Relaxed structures: K2Cu

In K2Cu, every Cu atom was replaced by Pd, In or Au. Each began in the structure of K2Cu, and the atoms and the lattice relaxed within its symmetry.

K2Cu (P6/mmm), unstable to distortion according to a learned potential, relaxed in WC (Quantum ESPRESSO):
{"group": "P6/mmm", "cell": {"a": 5.674, "c": 3.654}, "sites": [["Cu", "1b", 0, 0, 0.5], ["K", "2c", "1/3", "2/3", 0]]}

K2Cu (P6/mmm), unstable to distortion according to a learned potential, relaxed in rMS-RPBEl (VASP):
{"group": "P6/mmm", "cell": {"a": 6.011, "c": 3.961}, "sites": [["Cu", "1b", 0, 0, 0.5], ["K", "2c", "1/3", "2/3", 0]]}

K2Cu (P6/mmm), unstable to distortion according to a learned potential, relaxed in LAK (VASP):
{"group": "P6/mmm", "cell": {"a": 5.829, "c": 3.819}, "sites": [["Cu", "1b", 0, 0, 0.5], ["K", "2c", "1/3", "2/3", 0]]}

K2Cu (P6/mmm), unstable to distortion according to a learned potential, relaxed in AM05 (SIESTA):
{"group": "P6/mmm", "cell": {"a": 5.702, "c": 3.571}, "sites": [["Cu", "1b", 0, 0, 0.5], ["K", "2c", "1/3", "2/3", 0]]}

K2Pd (P6/mmm), unstable to distortion according to a learned potential, relaxed in r2SCAN (our DFT code):
{"group": "P6/mmm", "cell": {"a": 5.394, "c": 3.466}, "sites": [["K", "2c", "1/3", "2/3", 0], ["Pd", "1b", 0, 0, 0.5]]}

K2Pd (P6/mmm), unstable to distortion according to a learned potential, relaxed in PBEsol (our DFT code):
{"group": "P6/mmm", "cell": {"a": 5.41, "c": 3.319}, "sites": [["K", "2c", "1/3", "2/3", 0], ["Pd", "1b", 0, 0, 0.5]]}

K2Pd (P6/mmm), unstable to distortion according to a learned potential, relaxed in WC (Quantum ESPRESSO):
{"group": "P6/mmm", "cell": {"a": 5.411, "c": 3.316}, "sites": [["K", "2c", "1/3", "2/3", 0], ["Pd", "1b", 0, 0, 0.5]]}

K2Pd (P6/mmm), unstable to distortion according to a learned potential, relaxed in rMS-RPBEl (VASP):
{"group": "P6/mmm", "cell": {"a": 5.632, "c": 3.626}, "sites": [["K", "2c", "1/3", "2/3", 0], ["Pd", "1b", 0, 0, 0.5]]}

K2Pd (P6/mmm), unstable to distortion according to a learned potential, relaxed in LAK (VASP):
{"group": "P6/mmm", "cell": {"a": 5.457, "c": 3.633}, "sites": [["K", "2c", "1/3", "2/3", 0], ["Pd", "1b", 0, 0, 0.5]]}

K2Pd (P6/mmm), unstable to distortion according to a learned potential, relaxed in HSE06 (our DFT code):
{"group": "P6/mmm", "cell": {"a": 5.529, "c": 3.549}, "sites": [["K", "2c", "1/3", "2/3", 0], ["Pd", "1b", 0, 0, 0.5]]}

K2Pd (P6/mmm), unstable to distortion according to a learned potential, relaxed in AM05 (SIESTA):
{"group": "P6/mmm", "cell": {"a": 5.485, "c": 3.353}, "sites": [["K", "2c", "1/3", "2/3", 0], ["Pd", "1b", 0, 0, 0.5]]}

K2In (P6/mmm), unstable to distortion according to a learned potential, relaxed in PBEsol (our DFT code):
{"group": "P6/mmm", "cell": {"a": 6.201, "c": 3.513}, "sites": [["In", "1b", 0, 0, 0.5], ["K", "2c", "1/3", "2/3", 0]]}

K2In (P6/mmm), unstable to distortion according to a learned potential, relaxed in WC (Quantum ESPRESSO):
{"group": "P6/mmm", "cell": {"a": 6.201, "c": 3.518}, "sites": [["In", "1b", 0, 0, 0.5], ["K", "2c", "1/3", "2/3", 0]]}

K2In (P6/mmm), unstable to distortion according to a learned potential, relaxed in rMS-RPBEl (VASP):
{"group": "P6/mmm", "cell": {"a": 6.489, "c": 3.677}, "sites": [["In", "1b", 0, 0, 0.5], ["K", "2c", "1/3", "2/3", 0]]}

K2In (P6/mmm), unstable to distortion according to a learned potential, relaxed in LAK (VASP):
{"group": "P6/mmm", "cell": {"a": 6.321, "c": 3.618}, "sites": [["In", "1b", 0, 0, 0.5], ["K", "2c", "1/3", "2/3", 0]]}

K2In (P6/mmm), unstable to distortion according to a learned potential, relaxed in HSE06 (our DFT code):
{"group": "P6/mmm", "cell": {"a": 6.365, "c": 3.614}, "sites": [["In", "1b", 0, 0, 0.5], ["K", "2c", "1/3", "2/3", 0]]}

K2In (P6/mmm), unstable to distortion according to a learned potential, relaxed in AM05 (SIESTA):
{"group": "P6/mmm", "cell": {"a": 6.232, "c": 3.558}, "sites": [["In", "1b", 0, 0, 0.5], ["K", "2c", "1/3", "2/3", 0]]}

K2Au (P6/mmm), unstable to distortion according to a learned potential, relaxed in PBEsol (our DFT code):
{"group": "P6/mmm", "cell": {"a": 5.544, "c": 3.608}, "sites": [["Au", "1b", 0, 0, 0.5], ["K", "2c", "1/3", "2/3", 0]]}

K2Au (P6/mmm), unstable to distortion according to a learned potential, relaxed in WC (Quantum ESPRESSO):
{"group": "P6/mmm", "cell": {"a": 5.548, "c": 3.614}, "sites": [["Au", "1b", 0, 0, 0.5], ["K", "2c", "1/3", "2/3", 0]]}

K2Au (P6/mmm), unstable to distortion according to a learned potential, relaxed in rMS-RPBEl (VASP):
{"group": "P6/mmm", "cell": {"a": 5.819, "c": 3.895}, "sites": [["Au", "1b", 0, 0, 0.5], ["K", "2c", "1/3", "2/3", 0]]}

K2Au (P6/mmm), unstable to distortion according to a learned potential, relaxed in LAK (VASP):
{"group": "P6/mmm", "cell": {"a": 5.623, "c": 3.83}, "sites": [["Au", "1b", 0, 0, 0.5], ["K", "2c", "1/3", "2/3", 0]]}

K2Au (P6/mmm), unstable to distortion according to a learned potential, relaxed in HSE06 (our DFT code):
{"group": "P6/mmm", "cell": {"a": 5.729, "c": 3.793}, "sites": [["Au", "1b", 0, 0, 0.5], ["K", "2c", "1/3", "2/3", 0]]}

K2Au (P6/mmm), unstable to distortion according to a learned potential, relaxed in AM05 (SIESTA):
{"group": "P6/mmm", "cell": {"a": 5.541, "c": 3.537}, "sites": [["Au", "1b", 0, 0, 0.5], ["K", "2c", "1/3", "2/3", 0]]}

K2Au (P6/mmm), held on the lattice of K2Cu, relaxed in r2SCAN (our DFT code):
{"group": "P6/mmm", "cell": {"a": 5.747, "c": 3.767}, "sites": [["Au", "1b", 0, 0, 0.5], ["K", "2c", "1/3", "2/3", 0]]}

K2Au (P6/mmm), held on the lattice of K2Cu, relaxed in PBEsol (our DFT code):
{"group": "P6/mmm", "cell": {"a": 5.698, "c": 3.673}, "sites": [["Au", "1b", 0, 0, 0.5], ["K", "2c", "1/3", "2/3", 0]]}

K2Au (P6/mmm), held on the lattice of K2Cu, relaxed in WC (Quantum ESPRESSO):
{"group": "P6/mmm", "cell": {"a": 5.674, "c": 3.653}, "sites": [["Au", "1b", 0, 0, 0.5], ["K", "2c", "1/3", "2/3", 0]]}

K2Au (P6/mmm), held on the lattice of K2Cu, relaxed in rMS-RPBEl (VASP):
{"group": "P6/mmm", "cell": {"a": 6.011, "c": 3.961}, "sites": [["Au", "1b", 0, 0, 0.5], ["K", "2c", "1/3", "2/3", 0]]}

K2Au (P6/mmm), held on the lattice of K2Cu, relaxed in LAK (VASP):
{"group": "P6/mmm", "cell": {"a": 5.83, "c": 3.819}, "sites": [["Au", "1b", 0, 0, 0.5], ["K", "2c", "1/3", "2/3", 0]]}

K2Au (P6/mmm), held on the lattice of K2Cu, relaxed in HSE06 (our DFT code):
{"group": "P6/mmm", "cell": {"a": 5.965, "c": 3.88}, "sites": [["Au", "1b", 0, 0, 0.5], ["K", "2c", "1/3", "2/3", 0]]}

K2Au (P6/mmm), held on the lattice of K2Cu, relaxed in AM05 (SIESTA):
{"group": "P6/mmm", "cell": {"a": 5.704, "c": 3.571}, "sites": [["Au", "1b", 0, 0, 0.5], ["K", "2c", "1/3", "2/3", 0]]}
